Relaxed structures: amorphous SiO2/HfO2 with an oxide layer of 50% Ho and 50% In

Each slab has the added oxide between SiO2 below and HfO2 above. Learned potentials melted, quenched and relaxed it. DFT then relaxed only its middle, for up to 12 steps.

A slab (Hf24Ho4In4O108Si24), relaxed in r2SCAN:
164
Lattice="10.5 0 0 0 10.5 0 0 0 29" pbc="T T F"
O 4.412 6.795 5.2
O 7.144 5.593 5.301
O 6.762 8.245 5.34
O 9.366 8.758 5.348
O 7.743 0.365 5.534
O 1.712 7.989 5.53
O 1.966 5.513 5.736
Si 6.051 6.814 5.715
O 9.973 4.476 5.783
Si 2.872 6.86 5.921
Si 7.913 9.271 5.929
O 7.751 3.126 6.079
Si 8.308 4.665 6.105
O 5.55 1.588 6.21
Si 0.274 8.526 6.168
Si 7.18 1.645 6.409
Si 0.908 4.649 6.642
O 0.64 10.018 6.659
O 3.124 0.401 6.761
O 1.903 3.441 7.165
Si 4.538 0.977 7.328
O 5.881 6.712 7.327
O 10.245 7.582 7.368
O 8.402 5.485 7.502
O 3.268 7.054 7.499
Si 1.796 0.036 7.63
O 7.734 9.245 7.578
O 4.245 4.676 7.703
O 7.498 1.3 7.987
O 0.429 5.288 8.075
Si 4.544 6.226 8.085
Si 3.195 3.532 8.177
Si 9.655 6.299 8.153
O 5.365 10.351 8.178
O 4.045 2.17 8.286
O 1.057 1.199 8.525
Si 6.973 10.341 8.536
O 2.264 9.379 8.676
O 4.579 6.622 9.632
O 9.255 6.881 9.56
O 2.851 3.936 9.701
Si 0.618 0.976 10.09
O 7.229 10.171 10.104
O 9.801 0.01 10.226
Si 2.444 9.309 10.313
O 6.94 6.225 10.602
O 1.842 0.218 10.812
O 3.995 9.278 10.784
O 0.422 2.333 10.937
Si 8.419 6.812 10.921
Si 5.383 6.258 10.978
Si 3.568 3.757 11.149
Si 8.529 9.952 11.075
O 4.263 2.317 11.264
O 1.708 8.188 11.307
O 4.71 4.884 11.492
O 8.441 8.373 11.489
O 9.103 5.843 11.935
O 2.284 3.913 12.15
O 5.285 7.429 12.1
Si 4.553 8.856 12.252
Si 1.083 2.864 12.353
O 8.384 0.213 12.495
In 5.323 1.593 12.775
O 5.51 10.02 12.858
Si 1.747 8.286 12.966
O 10.317 3.506 13.143
O 1.7 1.608 13.185
O 3.322 8.677 13.321
O 7.049 2.574 13.377
O 0.93 9.574 13.501
In 8.992 1.96 13.576
O 1.215 6.982 13.791
Ho 9.732 5.716 13.86
O 3.474 5.431 14.226
Ho 7.459 9.391 14.25
Si 1.193 0.5 14.277
O 4.486 2.697 14.409
O 8.539 7.418 14.697
O 10.255 0.964 14.811
Si 3.983 4.131 15.01
O 8.052 4.51 15.042
O 5.861 8.23 15.006
O 6.363 0.723 15.281
Hf 6.562 2.877 15.373
O 2.32 0.348 15.456
Hf 2.106 6.13 15.605
O 5.433 4.557 15.67
O 0.334 4.915 15.654
Ho 6.675 6.364 15.671
Ho 4.332 9.541 15.791
O 3.126 7.817 16.147
O 2.83 4.054 16.165
O 8.374 9.747 16.228
O 8.346 2.308 16.253
Hf 9.316 4.111 16.647
In 9.419 8.018 16.601
O 0.715 7.16 16.787
O 8.466 6.039 17.088
Hf 7.328 0.599 17.244
O 6.04 2.368 17.413
In 1.766 0.85 17.506
O 0.468 2.731 17.515
O 5.887 9.682 17.512
O 0.541 9.617 17.58
O 5.987 6.249 17.767
O 2.713 5.972 17.92
Hf 2.071 8.083 18.036
O 3.292 9.854 17.963
Hf 2.205 3.984 18.199
O 3.238 2.182 18.27
O 8.765 4.1 18.66
O 8.716 0.803 18.795
O 8.704 8.025 18.761
Hf 7.65 6.141 18.93
Hf 5.052 2.677 19.126
Hf 4.553 6.091 19.229
Hf 4.929 9.425 19.218
Hf 9.927 2.53 19.293
Hf 9.934 9.556 19.281
O 3.627 7.846 19.409
O 3.745 4.261 19.458
O 5.763 0.826 19.679
O 0.731 0.868 19.652
O 0.875 4.049 19.685
O 6.232 4.54 19.692
O 6.163 7.71 19.749
O 0.88 8.124 19.689
O 10.104 2.6 21.329
O 10.103 6.099 21.329
O 10.103 9.6 21.329
O 4.85 2.602 21.353
O 4.849 6.101 21.352
O 4.849 9.6 21.353
O 2.132 2.594 21.538
O 7.377 2.603 21.537
O 2.131 6.096 21.536
O 7.376 6.1 21.537
O 2.132 9.596 21.538
O 7.375 9.601 21.539
Hf 1.018 0.845 21.817
Hf 6.262 0.852 21.834
Hf 1.018 4.345 21.814
Hf 6.262 4.351 21.835
Hf 1.017 7.846 21.814
Hf 6.262 7.85 21.834
Hf 3.597 2.594 22.936
Hf 8.854 2.6 22.917
Hf 3.596 6.095 22.934
Hf 8.854 6.099 22.916
Hf 3.598 9.595 22.936
Hf 8.853 9.599 22.917
O 4.893 0.849 23.309
O 10.145 0.85 23.285
O 4.893 4.349 23.31
O 10.148 4.347 23.285
O 4.893 7.846 23.309
O 10.147 7.85 23.284
O 2.449 0.845 23.357
O 7.706 0.853 23.352
O 2.45 4.345 23.352
O 7.708 4.352 23.353
O 2.449 7.844 23.352
O 7.708 7.85 23.351

A slab (Hf24Ho4In4O108Si24), relaxed in r2SCAN:
164
Lattice="10.5 0 0 0 10.5 0 0 0 29" pbc="T T F"
O 4.008 6.889 5.231
O 0.987 2.714 5.369
O 1.86 5.415 5.358
O 1.375 8.033 5.415
O 0.278 0.039 5.562
O 5.607 4.732 5.602
O 6.736 7.254 5.616
Si 2.464 6.873 5.828
O 9.162 8.438 5.769
Si 5.41 6.345 5.926
O 5.872 1.86 5.952
Si 0.933 4.253 5.991
O 9.908 4.815 6.096
Si 0.179 8.973 6.068
Si 1.073 1.298 6.221
O 6.916 9.828 6.215
O 2.594 0.757 6.442
Si 6.163 3.413 6.419
O 7.766 3.491 6.438
Si 7.649 8.38 6.407
Si 6.219 0.589 6.949
Si 8.824 4.387 7.237
O 2.664 7.051 7.448
O 1.383 4.031 7.52
O 5.21 6.527 7.524
O 4.829 0.07 7.645
O 0.377 8.959 7.667
O 0.527 1.597 7.751
Si 3.307 0.58 7.897
O 5.564 3.476 7.92
O 8.032 5.595 7.917
O 7.77 8.082 8.017
O 7.292 1.156 8.062
Si 3.836 6.4 8.375
O 3.392 2.081 8.52
Si 0.557 3.048 8.499
O 9.531 3.603 8.477
O 3.46 4.846 8.498
Si 4.21 3.451 8.783
O 2.446 10.055 8.86
Si 7.967 6.8 8.951
Si 1.087 9.259 9.069
O 9.411 6.753 9.617
Si 7.252 0.714 9.695
O 4.152 7.135 9.777
O 1.3 7.855 9.856
O 1.094 3.276 9.998
O 6.786 6.688 10.04
O 0.179 10.206 9.992
O 5.725 0.263 10.162
O 8.149 9.931 10.181
O 4.626 3.534 10.359
O 7.801 1.955 10.571
Si 0.088 7.109 10.638
Si 5.416 7.067 10.798
Si 9.529 9.796 11.053
O 0.674 5.742 11.236
Si 0.566 4.107 11.323
O 9.504 3.763 11.474
O 9.901 8.258 11.594
O 5.599 8.467 11.588
Si 5.302 10.086 11.595
O 6.903 4.072 11.677
Si 5.297 4.196 11.657
Si 8.144 3.008 11.755
O 5.08 5.822 11.83
O 3.726 10.159 12.062
O 9.595 0.211 12.341
O 1.446 3.645 12.547
O 6.056 0.478 12.69
O 4.754 3.38 12.971
O 8.087 2.5 13.308
Si 3.04 9.972 13.53
O 2.025 8.693 13.7
O 2.054 0.727 13.822
Ho 2.731 2.815 13.892
O 8.452 6.055 13.856
In 0.179 9.941 13.867
Hf 6.189 1.98 13.969
In 6.599 5.705 14.462
O 4.111 9.637 14.753
O 9.338 8.682 14.97
O 4.469 1.843 15.144
O 4.706 6.083 15.058
O 9.802 0.86 15.154
O 6.819 0.636 15.319
O 6.665 3.686 15.267
O 10.281 4.679 15.401
Ho 3.179 7.586 15.382
Ho 9.055 2.849 15.527
Hf 9.437 6.631 15.451
O 2.583 4.136 15.616
O 1.085 7.216 16.048
Hf 8.496 10.205 16.166
O 7.484 6.713 16.283
Hf 5.017 0.155 16.386
Ho 4.678 3.892 16.375
Hf 1.129 4.582 16.986
O 4.363 8.483 17.144
O 8.49 1.484 17.294
O 0.164 2.888 17.338
O 6.721 9.459 17.267
O 9.904 5.982 17.528
O 5.4 2.038 17.58
Hf 6.177 7.41 17.62
O 9.581 9.105 17.608
O 3.422 0.338 17.672
O 5.127 5.602 17.743
Hf 0.647 7.699 18.054
O 2.895 3.765 18.193
O 2.079 6.119 18.289
Hf 9.542 2.183 18.925
O 7.821 3.556 18.938
O 1.912 8.917 18.899
In 3.463 1.995 19.027
O 7.5 7.446 19.093
Hf 3.754 9.241 19.077
Hf 6.461 2.163 19.246
Hf 3.767 5.466 19.19
In 8.797 5.55 19.24
Hf 8.546 9.329 19.334
O 7.523 0.538 19.548
O 4.66 7.414 19.587
O 10.115 0.383 19.685
O 10.258 3.942 19.732
O 10.048 7.5 19.733
O 4.816 0.477 19.765
O 4.96 3.714 19.755
O 8.866 2.15 21.339
O 8.87 5.652 21.336
O 8.866 9.16 21.336
O 3.616 2.146 21.35
O 3.615 5.646 21.35
O 3.612 9.153 21.351
O 6.144 2.148 21.544
O 0.897 2.151 21.542
O 0.898 5.648 21.538
O 6.144 5.651 21.536
O 0.895 9.152 21.543
O 6.141 9.151 21.537
Hf 5.027 0.399 21.833
Hf 10.281 0.402 21.824
Hf 5.03 3.899 21.83
Hf 10.283 3.898 21.821
Hf 5.029 7.4 21.831
Hf 10.285 7.4 21.819
Hf 2.367 2.147 22.936
Hf 7.621 2.148 22.927
Hf 2.366 5.645 22.934
Hf 7.62 5.651 22.921
Hf 2.365 9.149 22.937
Hf 7.619 9.151 22.922
O 3.663 0.398 23.312
O 8.915 0.402 23.299
O 3.664 3.895 23.306
O 8.914 3.901 23.292
O 3.664 7.398 23.306
O 8.917 7.403 23.289
O 1.22 0.401 23.357
O 6.473 0.398 23.355
O 1.219 3.9 23.357
O 6.474 3.903 23.352
O 1.222 7.397 23.352
O 6.475 7.402 23.35

A slab (Hf24Ho4In4O108Si24), relaxed in r2SCAN:
164
Lattice="10.5 0 0 0 10.5 0 0 0 29" pbc="T T F"
O 7.545 0.778 5.159
O 10.329 0.141 5.275
O 1.851 8.677 5.386
O 4.796 1.503 5.502
O 2.401 5.958 5.604
O 2.276 0.732 5.652
O 6.737 3.185 5.671
Si 8.825 0.057 5.887
Si 6.364 1.635 5.916
O 4.416 7.71 5.888
O 8.548 8.969 5.882
Si 2.773 7.508 6.04
Si 1.202 10.078 5.98
O 6.147 5.694 6.082
O 2.776 3.269 6.162
Si 3.366 1.736 6.269
O 0.393 4.509 6.619
Si 2.027 4.667 6.572
Si 6.69 4.343 6.783
O 9.346 6.672 6.823
Si 5.548 6.995 6.844
Si 8.456 7.984 7.148
O 8.212 4.478 7.326
O 8.913 0.657 7.419
Si 9.656 5.201 7.434
O 6.854 7.806 7.356
O 6.475 1.238 7.498
O 2.497 7.604 7.639
O 0.888 9.844 7.57
O 3.584 1.217 7.785
O 5.593 3.934 7.925
O 2.55 5.073 8.06
O 4.798 6.534 8.204
Si 7.773 1.135 8.481
O 9.142 8.653 8.452
Si 3.217 6.475 8.55
Si 0.05 9.358 8.873
O 10.115 5.268 8.981
O 7.425 2.575 9.268
Si 5.831 3.03 9.301
Si 3.521 0.966 9.352
O 3.403 9.851 9.631
O 7.743 0.131 9.732
O 10.43 0.263 9.71
O 4.895 1.746 9.76
O 1.014 8.46 9.809
O 2.203 1.659 9.998
O 10.258 2.827 10.042
O 3.118 7.064 10.045
Si 2.574 8.596 10.271
O 5.427 4.111 10.446
Si 10.235 4.421 10.366
Si 0.646 1.502 10.465
O 1.165 4.671 11.126
O 8.935 4.87 11.278
Si 7.813 10.184 11.303
O 8.93 9.011 11.395
O 6.321 9.799 11.768
O 2.65 8.82 11.854
Si 5.17 3.94 12.033
O 0.622 1.344 12.062
O 8.153 0.851 12.501
O 3.665 4.533 12.537
Si 1.996 4.811 12.532
O 5.334 2.465 12.587
O 6.346 4.979 12.637
Si 8.018 5.047 12.636
O 1.891 6.408 12.805
In 9.705 8.185 13.004
Si 2.434 7.888 13.148
Ho 6.046 0.593 13.34
In 9.751 2.121 13.28
O 8.411 6.496 13.318
O 8.421 3.754 13.538
O 1.191 3.949 13.653
O 1.105 8.564 13.843
O 3.789 7.901 13.992
O 6.307 9.1 14.823
O 4.396 0.557 15.038
O 9.252 8.649 14.992
Ho 4.571 5.006 15.199
In 7.561 7.503 15.209
O 5.828 2.852 15.309
O 3.219 3.053 15.304
O 9.929 2.272 15.352
Si 4.438 2.078 15.637
O 2.514 5.495 15.615
Hf 4.478 8.87 15.625
Ho 8.001 3.639 15.724
Hf 1.163 3.797 15.747
O 6.748 5.642 15.662
O 9.866 4.906 15.946
In 0.612 8.797 15.913
O 2.606 8.379 16.343
O 4.889 7.13 16.579
O 1.026 10.42 17.086
O 4.417 1.896 17.31
Hf 2.452 6.607 17.327
O 7.749 2.143 17.423
O 1.305 2.4 17.351
O 0.52 7.345 17.419
O 7.712 10.069 17.446
O 4.686 4.703 17.459
O 4.562 9.925 17.528
Ho 9.677 0.937 17.629
O 8.219 7.286 17.636
O 7.902 4.705 17.719
O 1.165 4.9 17.697
Hf 9.733 5.835 17.719
Hf 6.255 6.046 17.844
Hf 2.667 0.728 17.957
Hf 6.213 0.833 17.97
O 3.33 7.205 18.96
Hf 7.939 8.887 19.05
O 6.166 7.619 19.101
O 9.764 2.457 19.157
Hf 7.933 3.371 19.217
Hf 1.128 3.495 19.177
Hf 4.411 3.571 19.164
O 2.796 2.222 19.332
Hf 4.434 8.714 19.255
O 6.129 2.292 19.36
O 9.477 10.075 19.445
O 2.895 10.112 19.549
O 6.187 4.854 19.595
O 9.754 4.97 19.566
O 6.272 10.128 19.598
O 2.792 4.708 19.663
O 0.987 3.674 21.277
O 4.488 3.673 21.274
O 7.99 3.675 21.272
O 0.98 8.925 21.269
O 4.489 8.923 21.269
O 7.999 8.925 21.269
O 4.488 0.949 21.465
O 0.987 0.952 21.464
O 7.99 0.952 21.461
O 0.986 6.199 21.465
O 4.487 6.198 21.466
O 7.988 6.201 21.461
Hf 2.735 5.084 21.759
Hf 6.238 5.085 21.756
Hf 9.736 5.082 21.757
Hf 2.735 10.338 21.753
Hf 6.241 10.336 21.751
Hf 9.738 10.333 21.755
Hf 0.987 2.418 22.859
Hf 4.489 2.42 22.856
Hf 7.99 2.418 22.855
Hf 0.985 7.672 22.854
Hf 4.488 7.671 22.853
Hf 7.99 7.671 22.852
O 2.738 3.713 23.232
O 6.24 3.713 23.227
O 9.734 3.711 23.231
O 2.734 8.964 23.221
O 6.24 8.963 23.221
O 9.739 8.962 23.232
O 2.737 1.272 23.28
O 6.239 1.271 23.279
O 9.738 1.268 23.282
O 2.736 6.524 23.281
O 6.238 6.523 23.28
O 9.735 6.519 23.282

A slab (Hf24Ho4In4O108Si24), relaxed in r2SCAN:
164
Lattice="10.5 0 0 0 10.5 0 0 0 29" pbc="T T F"
O 3.939 5.173 5.212
O 6.318 6.711 5.189
O 1.421 1.264 5.443
O 8.316 8.392 5.367
O 9.181 1.003 5.509
O 1.202 4.577 5.507
O 3.978 0.631 5.643
O 0.269 9.429 5.643
O 8.992 4.563 5.705
O 10.44 6.802 5.715
O 5.67 9.144 5.675
O 6.534 1.057 5.867
Si 5.37 5.598 5.88
Si 6.825 8.054 5.95
Si 0.126 0.5 6.026
O 6.305 4.277 6.037
Si 2.709 4.539 6.099
Si 9.786 8.22 6.074
Si 10.389 5.257 6.188
Si 5.329 0.082 6.318
Si 2.78 1.459 6.312
O 3.137 3.019 6.396
Si 7.97 1.132 6.59
Si 7.769 4.099 6.695
O 8.038 2.604 7.225
O 4.993 6.322 7.281
O 2.613 5.385 7.484
O 0.086 0.824 7.638
O 7.034 8.044 7.579
O 9.595 8.329 7.689
O 8.042 10.459 7.702
O 2.591 0.856 7.813
O 10.423 5.112 7.822
O 5.168 0.045 7.941
O 7.86 4.992 8.045
Si 3.793 6.082 8.324
Si 8.206 8.943 8.268
Si 1.27 0.757 8.74
Si 9.235 4.966 8.914
Si 5.021 0.456 9.446
O 4.275 4.827 9.353
O 3.613 7.318 9.397
O 1.35 2.053 9.712
O 1.215 9.951 9.662
O 3.942 1.554 9.838
O 8.128 8.962 9.844
O 9.425 3.66 9.867
O 6.456 0.955 10.033
O 9.117 6.21 9.954
O 4.69 9.561 10.177
Si 2.634 1.983 10.705
Si 3.886 8.242 10.744
Si 4.387 4.251 10.88
O 5.661 3.223 11.172
O 3.033 3.397 11.309
Si 1.517 9.884 11.262
Si 6.54 1.882 11.404
O 2.456 8.582 11.428
Ho 6.846 9.168 11.429
Si 9.171 3.468 11.462
Si 8.681 6.369 11.519
O 2.32 0.74 11.717
O 8.078 2.297 11.669
O 4.488 5.436 11.91
O 7.242 6.995 11.861
O 4.922 8.063 11.976
O 8.635 4.85 12.122
O 0.159 9.764 12.095
O 9.839 7.264 12.239
O 0.014 3.106 12.281
O 6.152 0.731 12.491
Si 9.804 8.706 12.981
O 8.251 9.201 13.208
Ho 5.503 6.451 13.326
Si 0.66 3.368 13.75
O 1.684 4.594 13.784
O 1.198 1.89 14.215
O 3.512 7.144 14.495
O 0.001 8.642 14.457
Ho 5.696 10.454 14.494
O 3.616 10.02 14.655
O 4.899 4.911 14.754
O 10.062 3.607 14.987
O 5.051 1.838 15.059
O 8.267 6.652 15.097
Hf 2.863 5.412 15.183
In 2.939 1.365 15.288
Ho 2.083 8.618 15.335
In 8.509 8.627 15.476
O 8.668 0.331 15.628
In 10.277 1.545 15.84
In 9.759 5.522 15.851
O 2.885 3.359 15.996
Hf 5.386 3.504 16.003
O 1.264 6.414 16.118
O 6.631 9.531 16.229
O 1.427 0.267 16.4
O 7.263 3.438 16.39
O 3.542 5.459 17.233
Hf 7.844 0.093 17.509
O 2.68 8.629 17.514
O 8.991 8.87 17.627
O 3.667 1.434 17.717
O 9.187 1.738 17.747
O 9.302 4.846 17.769
Hf 2.732 3.431 18.033
O 4.914 3.521 17.962
Hf 2.463 6.755 18.297
Hf 2.384 10.484 18.342
O 6.562 1.338 18.352
Hf 7.628 3.598 18.352
O 6.752 5.394 18.541
O 1.332 2.051 18.587
O 1.481 4.857 18.768
O 0.657 7.214 19.077
Hf 4.956 1.768 19.448
O 0.71 10.165 19.398
Hf 10.165 1.506 19.512
Hf 5.149 4.999 19.518
Hf 10.159 5.368 19.473
Hf 9.769 8.629 19.455
O 3.711 6.592 19.807
O 8.715 10.459 19.808
O 3.669 0.126 19.902
O 3.607 3.384 19.942
O 9.178 3.403 19.895
O 6.311 3.334 20.004
O 8.851 6.886 19.99
O 4.849 1.638 21.601
O 10.098 1.637 21.599
O 4.849 5.143 21.601
O 10.099 5.147 21.597
O 4.849 8.644 21.6
O 10.1 8.645 21.598
O 2.321 1.648 21.794
O 7.571 1.649 21.794
O 2.322 5.147 21.795
O 7.57 5.147 21.793
O 2.321 8.646 21.794
O 7.573 8.646 21.794
Hf 3.436 3.398 22.087
Hf 8.684 3.399 22.083
Hf 3.437 6.898 22.084
Hf 8.687 6.897 22.081
Hf 3.437 10.397 22.084
Hf 8.687 10.397 22.082
Hf 0.851 1.644 23.183
Hf 6.101 1.645 23.185
Hf 0.85 5.146 23.183
Hf 6.101 5.146 23.185
Hf 0.851 8.646 23.183
Hf 6.103 8.645 23.184
O 1.999 3.396 23.611
O 4.808 3.396 23.558
O 7.249 3.398 23.61
O 10.058 3.398 23.553
O 1.999 6.896 23.608
O 4.808 6.9 23.556
O 7.25 6.895 23.609
O 10.057 6.898 23.555
O 1.998 10.396 23.607
O 4.809 10.398 23.556
O 7.249 10.396 23.607
O 10.057 10.397 23.555

A slab (Hf24Ho4In4O108Si24), relaxed in r2SCAN:
164
Lattice="10.5 0 0 0 10.5 0 0 0 29" pbc="T T F"
O 1.486 5.811 5.063
O 2.027 2.975 5.319
O 1.448 0.438 5.357
O 0.643 8.482 5.42
O 9.312 0.175 5.738
O 3.98 1.221 5.734
O 10.128 4.132 5.816
Si 1.259 4.335 5.777
O 6.756 0.891 5.9
Si 1.515 7.2 5.972
O 5.111 9.277 5.981
Si 0.287 9.986 5.979
Si 2.407 1.551 6.053
O 3.102 7.544 6.186
Si 5.26 0.381 6.305
Si 8.188 0.898 6.712
Si 4.492 8.036 6.864
O 8.543 2.497 7.039
O 7.865 5.227 6.993
Si 9.067 4.085 7.072
O 5.612 6.841 7.06
O 1.867 4.511 7.28
O 0.76 6.857 7.378
O 0.387 9.993 7.602
O 2.063 1.444 7.683
O 5.217 0.581 7.906
Si 6.961 6.324 7.858
O 8.077 10.421 8.057
Si 0.943 5.465 8.2
O 10.018 4.666 8.322
O 7.754 7.709 8.291
O 4.125 8.691 8.321
Si 0.948 0.635 8.604
Si 7.719 9.163 9.007
Si 4.861 9.972 9.014
O 10.293 1.666 9.117
O 6.609 5.405 9.217
O 1.791 5.79 9.51
O 6.254 9.4 9.631
O 8.474 3.595 9.758
O 1.494 10.349 9.864
O 4.095 0.278 10.172
Si 9.592 2.522 10.314
O 8.715 9.094 10.293
Si 7.328 4.535 10.42
O 10.384 7.031 10.702
Si 1.484 6.681 10.799
O 2.286 8.094 10.958
O 0.217 3.233 11.181
O 8.62 1.587 11.258
Si 1.659 9.584 11.26
O 6.622 3.394 11.415
Si 9.623 8.296 11.355
O 7.864 5.669 11.472
Si 4.052 0.475 11.8
O 0.209 9.337 11.949
O 1.835 5.726 12.046
O 4.226 2.046 12.23
O 2.548 10.471 12.24
Si 7.58 2.344 12.27
O 5.072 9.954 12.419
O 8.707 7.827 12.613
In 0.681 4.005 12.946
Si 7.657 6.511 12.853
O 6.309 7.277 13.101
Ho 6.939 9.402 13.126
O 6.933 1.264 13.266
O 8.536 3.256 13.258
Si 3.716 3.03 13.439
O 2.141 2.678 13.605
O 4.036 4.619 13.561
In 2.692 6.202 13.852
O 8.143 5.616 14.133
O 0.866 5.393 14.449
Si 8.11 4.056 14.639
O 4.407 2.534 14.861
In 6.008 1.198 15.236
O 6.492 9.549 15.156
O 3.756 7.051 15.294
O 6.735 3.649 15.371
O 4.196 10.451 15.523
O 9.345 3.719 15.635
O 9.688 7.52 15.698
Hf 2.905 1.478 15.908
O 9.262 10.194 15.872
Ho 4.932 5.121 15.989
Hf 4.881 8.62 16.079
O 1.488 0.205 16.179
In 10.199 5.61 16.209
O 6.127 6.919 16.194
Ho 10.225 1.563 16.313
O 1.587 2.975 16.25
Si 9.618 8.823 16.589
O 6.276 1.456 17.281
O 3.537 4.661 17.685
O 0.353 8.908 17.686
O 3.341 1.554 17.849
O 8.595 5.411 17.838
O 8.456 8.617 17.836
O 3.377 8.909 17.809
O 6.079 8.855 17.774
O 0.697 5.066 17.887
O 5.994 5.09 17.926
O 8.759 1.557 17.97
Hf 7.065 6.863 18.043
Ho 7.292 3.364 18.122
O 0.831 1.612 18.234
Hf 1.876 3.499 18.25
Hf 1.838 10.219 18.279
Hf 7.224 10.447 18.302
O 5.665 3.195 19.542
Hf 4.503 5.145 19.474
O 5.675 6.96 19.485
O 5.66 0.01 19.578
Hf 4.474 1.641 19.6
Hf 9.871 5.253 19.553
Hf 4.348 8.543 19.551
Hf 9.848 8.522 19.642
Hf 9.888 1.702 19.677
O 0.47 3.491 19.814
O 0.393 6.915 19.81
O 0.432 10.262 19.843
O 3.128 3.355 19.977
O 8.451 3.367 19.963
O 3.284 6.791 19.976
O 8.341 6.947 19.975
O 3.096 10.359 19.979
O 8.34 10.379 19.982
O 4.272 1.614 21.68
O 9.518 1.624 21.669
O 4.276 5.117 21.678
O 9.52 5.121 21.672
O 4.276 8.609 21.683
O 9.523 8.618 21.673
O 1.745 1.609 21.864
O 6.991 1.624 21.872
O 1.745 5.109 21.866
O 6.993 5.126 21.877
O 1.749 8.608 21.871
O 6.994 8.621 21.875
Hf 2.861 3.361 22.158
Hf 8.107 3.374 22.157
Hf 2.863 6.857 22.161
Hf 8.109 6.873 22.161
Hf 2.861 10.36 22.163
Hf 8.106 10.373 22.155
Hf 0.271 1.612 23.252
Hf 5.523 1.619 23.266
Hf 0.273 5.11 23.256
Hf 5.522 5.119 23.268
Hf 0.274 8.61 23.257
Hf 5.524 8.617 23.27
O 4.229 3.369 23.635
O 9.479 3.369 23.628
O 4.226 6.861 23.643
O 9.477 6.868 23.634
O 4.225 10.366 23.642
O 9.476 10.373 23.627
O 1.421 3.358 23.679
O 6.671 3.371 23.688
O 1.418 6.857 23.68
O 6.671 6.873 23.694
O 1.416 10.359 23.68
O 6.668 10.371 23.685

A slab (Hf24Ho4In4O108Si24), relaxed in r2SCAN:
164
Lattice="10.5 0 0 0 10.5 0 0 0 29" pbc="T T F"
O 1.109 0.936 5.246
O 3.78 10.468 5.167
O 6.567 9.819 5.426
O 9.047 0.356 5.457
O 8.426 7.992 5.584
Si 2.573 0.771 5.927
Si 8.095 9.594 5.958
Si 10.237 1.318 6.081
O 10.096 2.97 6.091
O 6.473 6.124 6.083
Si 5.128 10.182 6.091
O 3.135 2.263 6.265
O 8.878 5.301 6.33
Si 7.968 6.648 6.44
O 5.051 3.951 6.61
O 5.435 1.147 6.773
O 4.681 8.892 6.976
Si 4.541 2.48 7.061
Si 9.962 4.317 7.053
Si 5.628 5.337 7.234
O 0.673 5.413 7.333
O 2.347 10.496 7.362
O 10.433 0.871 7.636
O 8.275 9.634 7.571
O 4.578 6.407 7.841
O 2.32 7.533 7.751
O 7.896 7.128 8.009
Si 3.906 7.888 7.99
Si 0.96 6.769 8.227
O 10.276 7.886 8.214
O 6.603 4.826 8.432
Si 1.273 0.52 8.467
O 9.624 3.639 8.5
Si 8.754 8.41 8.523
O 4.354 2.448 8.668
O 1.775 2.014 8.977
O 3.966 8.423 9.499
O 7.579 2.589 9.623
O 0.95 6.229 9.737
Si 3.177 2.265 9.757
Si 6.962 4.113 9.826
O 1.184 10.105 9.797
Si 9.067 3.246 9.915
O 8.569 8.805 10.068
O 8.395 4.652 10.506
O 3.395 0.865 10.552
O 3.106 3.466 10.847
O 10.057 2.499 10.91
O 5.899 4.066 11.026
Si 3.779 8.027 11.064
Si 2.14 10.494 11.101
O 3.112 6.669 11.515
O 5.319 8.097 11.571
Si 8.932 9.137 11.597
O 2.78 9.172 11.743
O 9.226 0.202 11.824
Ho 1.076 6.267 11.751
O 1.213 0.848 12.13
Si 10.197 1.454 12.167
O 10.075 8.142 12.219
O 5.507 0.011 12.522
Si 3.212 3.597 12.478
Si 6.018 3.962 12.636
O 7.65 8.822 12.57
Si 6.015 8.971 12.712
O 1.911 4.434 12.945
O 3.625 2.078 12.975
O 4.511 4.489 13.038
O 6.169 2.447 13.28
Si 4.969 1.254 13.418
O 7.071 4.897 13.409
O 9.85 2.246 13.529
O 10.247 5.732 13.713
O 5.685 8.275 14.115
In 8.929 4.079 14.231
In 9.426 7.606 14.164
O 4.947 0.782 14.938
Ho 5.284 5.894 14.893
Hf 1.488 5.077 15.023
O 3.141 6.336 15.161
O 0.566 0.071 15.31
O 2.41 3.382 15.364
O 0.61 7.89 15.367
In 0.721 2.047 15.706
O 10.427 3.934 15.676
O 8.138 7.575 15.736
Ho 6.238 2.271 15.951
O 7.856 3.803 15.976
O 5.106 4.114 16.04
In 6.224 9.036 15.96
O 7.494 0.123 16.227
Si 0.783 9.265 16.186
O 5.152 7.286 16.512
O 2.233 9.204 17.004
O 1.771 5.541 17.085
Hf 3.212 7.098 17.092
Ho 3.353 3.701 17.367
O 2.01 1.767 17.466
O 10.158 9.198 17.459
O 9.867 1.943 17.614
O 4.847 9.534 17.582
O 4.716 1.887 17.662
O 9.813 5.564 17.715
Hf 8.695 7.255 17.681
O 7.382 2.128 17.832
Hf 8.48 3.941 17.936
Hf 3.368 0.341 18.004
Hf 8.444 0.363 18.005
O 4.043 5.636 18.141
O 7.296 5.93 18.07
O 7.547 8.798 18.271
Hf 0.826 5.511 19.042
O 1.888 7.361 18.953
O 1.809 3.776 19.136
Hf 0.704 2.046 19.172
Hf 5.95 2.157 19.315
Hf 5.671 5.491 19.253
Hf 0.726 8.998 19.307
Hf 5.871 9.216 19.301
O 1.893 0.17 19.403
O 7.062 3.895 19.414
O 7.073 0.396 19.52
O 9.832 3.741 19.617
O 9.81 7.425 19.602
O 9.842 0.247 19.67
O 4.521 0.335 19.747
O 4.596 3.727 19.729
O 5.039 7.403 19.739
O 0.524 2.067 21.357
O 5.777 2.067 21.363
O 0.527 5.563 21.355
O 5.777 5.568 21.363
O 0.526 9.064 21.357
O 5.78 9.064 21.361
O 3.252 2.069 21.559
O 8.498 2.068 21.551
O 3.25 5.57 21.557
O 8.5 5.57 21.55
O 3.249 9.071 21.559
O 8.501 9.068 21.551
Hf 9.615 0.319 21.839
Hf 4.366 3.821 21.848
Hf 9.614 3.819 21.837
Hf 4.364 7.321 21.849
Hf 9.616 7.319 21.838
Hf 4.365 0.319 21.85
Hf 1.778 2.068 22.943
Hf 7.031 2.066 22.945
Hf 1.778 5.566 22.943
Hf 7.033 5.569 22.944
Hf 1.776 9.067 22.945
Hf 7.034 9.065 22.945
O 0.485 0.318 23.312
O 5.739 0.318 23.32
O 0.485 3.819 23.311
O 5.738 3.821 23.32
O 0.484 7.318 23.312
O 5.738 7.323 23.319
O 2.925 0.319 23.374
O 8.181 0.317 23.366
O 2.926 3.819 23.371
O 8.179 3.819 23.363
O 2.924 7.319 23.372
O 8.181 7.317 23.368
